Relaxed point defects in Ti8CN7 (Fm-3m)

Each is one defect in a periodic cell, named by the atoms that it adds and removes. Nearby atoms may have rearranged, and its site needn't be the most stable one. Unless it was free, the lattice is the bulk crystal's, which may come from another functional.

One interstitial He atom (C6HeN42Ti48), relaxed in r2SCAN with the lattice free:
97
Lattice="4.251 -8.5047 -4.2495 -4.2506 -4.2509 -8.5015 4.2563 8.512 -4.2587" pbc="T T T"
Ti 4.247 -4.257 -14.917
N 4.244 -2.129 -14.889
Ti 2.14 -8.507 -12.761
N 2.122 -6.382 -12.768
Ti 2.095 -4.252 -12.771
N 4.249 -4.254 -12.767
N 2.126 -2.127 -12.768
Ti 4.242 -2.118 -12.766
N 6.367 -2.134 -12.771
Ti 2.147 -0.005 -12.772
C 4.246 -0.006 -12.768
N 2.124 2.119 -12.762
Ti 0.003 -4.27 -10.656
Ti 4.259 -0.005 -10.665
Ti -0.01 -8.515 -10.611
N 2.112 -8.511 -10.64
Ti -2.125 -6.399 -10.622
N -0.004 -6.391 -10.639
Ti 2.119 -6.389 -10.647
N -2.071 -4.324 -10.576
N 2.122 -4.255 -10.643
Ti 4.24 -4.245 -10.628
Ti -2.051 -2.053 -10.556
N 0.001 -2.132 -10.644
Ti 2.099 -2.12 -10.645
N 4.241 -2.127 -10.643
Ti 6.376 -2.126 -10.63
Ti -0.002 0.004 -10.621
N 2.127 -0.002 -10.641
N 6.368 -0.001 -10.641
N -0.002 2.125 -10.638
Ti 2.123 2.113 -10.635
N 4.242 2.123 -10.641
N 2.122 4.246 -10.64
Ti 4.178 -6.304 -8.58
Ti 2.092 -8.524 -8.52
Ti 0.006 -6.402 -8.506
N 2.116 -6.385 -8.512
Ti -2.148 -4.274 -8.5
N -0.005 -4.259 -8.507
Ti 2.133 -4.251 -8.515
C 4.244 -4.251 -8.516
Ti 4.244 -2.158 -8.522
N -2.135 -2.136 -8.508
Ti 0.002 -2.118 -8.515
N 2.123 -2.129 -8.517
N 6.368 -2.131 -8.511
C -0.003 -0.003 -8.515
Ti 2.105 0 -8.504
N 4.246 -0.003 -8.516
Ti 6.383 -0.007 -8.504
C 8.496 -0.003 -8.509
Ti -0.005 2.112 -8.504
N 2.122 2.124 -8.522
Ti 4.247 2.145 -8.52
N 6.367 2.126 -8.512
Ti 2.142 4.246 -8.525
C 4.246 4.249 -8.521
Ti 2.104 -6.383 -6.373
Ti -0.012 -4.261 -6.364
N 2.114 -4.256 -6.388
Ti 4.234 -4.254 -6.406
N 6.368 -4.253 -6.392
Ti 6.376 -2.154 -6.391
Ti -2.143 -2.134 -6.413
N -0.007 -2.141 -6.39
Ti 2.12 -2.129 -6.397
N 4.248 -2.132 -6.392
Ti -0.017 -0.02 -6.41
N 2.123 -0.004 -6.393
Ti 4.256 -0.011 -6.376
N 6.375 -0.009 -6.388
N -0.004 2.123 -6.393
Ti 2.131 2.126 -6.408
N 4.254 2.123 -6.398
Ti 6.379 2.136 -6.389
N 6.375 4.248 -6.393
N 2.118 4.253 -6.398
Ti 4.249 4.26 -6.414
N 4.251 6.374 -6.394
N 4.182 -6.325 -6.327
Ti 4.228 -6.407 -4.252
Ti 2.096 -4.251 -4.257
N 4.243 -4.257 -4.259
Ti -0.023 -2.156 -4.268
N 2.119 -2.135 -4.262
Ti 4.256 -2.114 -4.262
N -0.075 -0.076 -4.331
Ti 2.204 -0.068 -4.333
C 4.253 -0.007 -4.267
Ti 4.257 2.104 -4.278
N 2.181 2.181 -4.329
Ti 2.105 4.25 -4.28
N 4.251 4.252 -4.266
Ti 4.242 6.393 -4.263
He 1.054 1.049 -3.208
Ti -0.075 -0.07 -2.054

One Ti vacancy (C6N42Ti47), relaxed in r2SCAN:
95
Lattice="8.4877 -4.2439 4.2439 8.4877 4.2439 -4.2439 -4.2439 4.2439 8.4877" pbc="T T T"
Ti 6.367 2.122 -2.121
N 8.488 2.124 -2.125
N 6.367 4.242 -2.118
Ti 8.535 4.299 -2.136
C 0.007 0.007 0.008
N 4.239 0.005 0.002
Ti 6.384 0.014 0.023
C 8.487 0 -0.001
N 12.732 -0.001 0.001
Ti 14.876 0.023 0.015
N 6.363 2.125 -0.001
Ti 8.503 2.102 -0.009
N 10.61 2.128 -0.007
Ti 12.713 2.151 -0.008
C 4.237 4.237 0.007
Ti 6.343 4.243 0.001
N 8.491 4.247 -0.003
N 6.367 6.362 0.002
Ti 2.109 0.057 0.056
Ti 4.196 2.133 0.053
N 4.238 -2.112 2.127
N 8.493 -2.117 2.132
N 2.12 -0.077 2.121
N 6.365 0.004 2.131
Ti 8.505 -0.006 2.107
N 10.61 -0.006 2.128
Ti 12.716 -0.01 2.144
Ti 4.193 0.056 2.137
N 4.318 2.123 2.121
Ti 6.423 2.131 2.112
N 8.51 2.122 2.122
Ti 10.608 2.121 2.123
N 12.709 2.123 2.121
Ti 4.196 4.191 2.111
N 6.363 4.245 2.119
Ti 8.503 4.253 2.142
N 4.244 6.366 2.125
Ti 6.367 6.365 2.122
N 6.366 -2.112 4.248
N 10.611 -2.123 4.167
C 4.236 0.007 4.237
Ti 6.342 0.001 4.242
N 8.493 -0.003 4.247
Ti 2.132 0.057 4.187
Ti 0.047 2.136 4.189
Ti 4.193 2.107 4.188
N 6.365 2.113 4.24
Ti 8.505 2.137 4.249
C 0.007 4.236 4.237
Ti 2.109 4.188 4.187
N 4.239 4.242 4.239
Ti 6.384 4.221 4.23
C 8.487 4.245 4.244
N 2.125 6.364 4.245
Ti 4.244 6.391 4.244
N 6.362 6.369 4.243
Ti 8.539 -2.132 4.302
Ti 10.626 -0.057 4.301
N 2.12 2.123 4.321
N 10.61 2.116 4.25
Ti 12.716 2.1 4.254
Ti 10.591 4.253 4.254
Ti 4.225 0.008 6.337
Ti 0 4.243 6.341
Ti 8.487 4.245 6.346
Ti 6.31 -2.131 6.375
N 8.415 -2.123 6.366
Ti 8.539 -0.058 6.376
N 2.122 0.007 6.36
N 6.366 -0.004 6.356
N 10.611 0.076 6.366
N 0 2.125 6.364
Ti 2.115 2.127 6.425
N 4.238 2.116 6.356
Ti 6.367 2.135 6.378
N 8.493 2.112 6.361
Ti 10.614 2.181 6.369
N -2.118 4.243 6.367
N 2.118 4.244 6.363
Ti 4.229 4.226 6.378
N 6.362 4.223 6.357
N 10.615 4.266 6.376
Ti 6.359 6.307 6.361
N 0 6.362 6.366
N 4.245 -0.001 8.489
Ti 6.389 -0.015 8.465
Ti -0.015 2.109 8.506
N 2.118 2.131 8.509
Ti 4.244 2.142 8.487
N 6.371 2.112 8.466
Ti 8.503 2.09 8.47
Ti 6.347 4.234 8.478
Ti 4.259 0.017 10.641
Ti 2.123 2.11 10.597
Ti 6.37 2.119 10.551
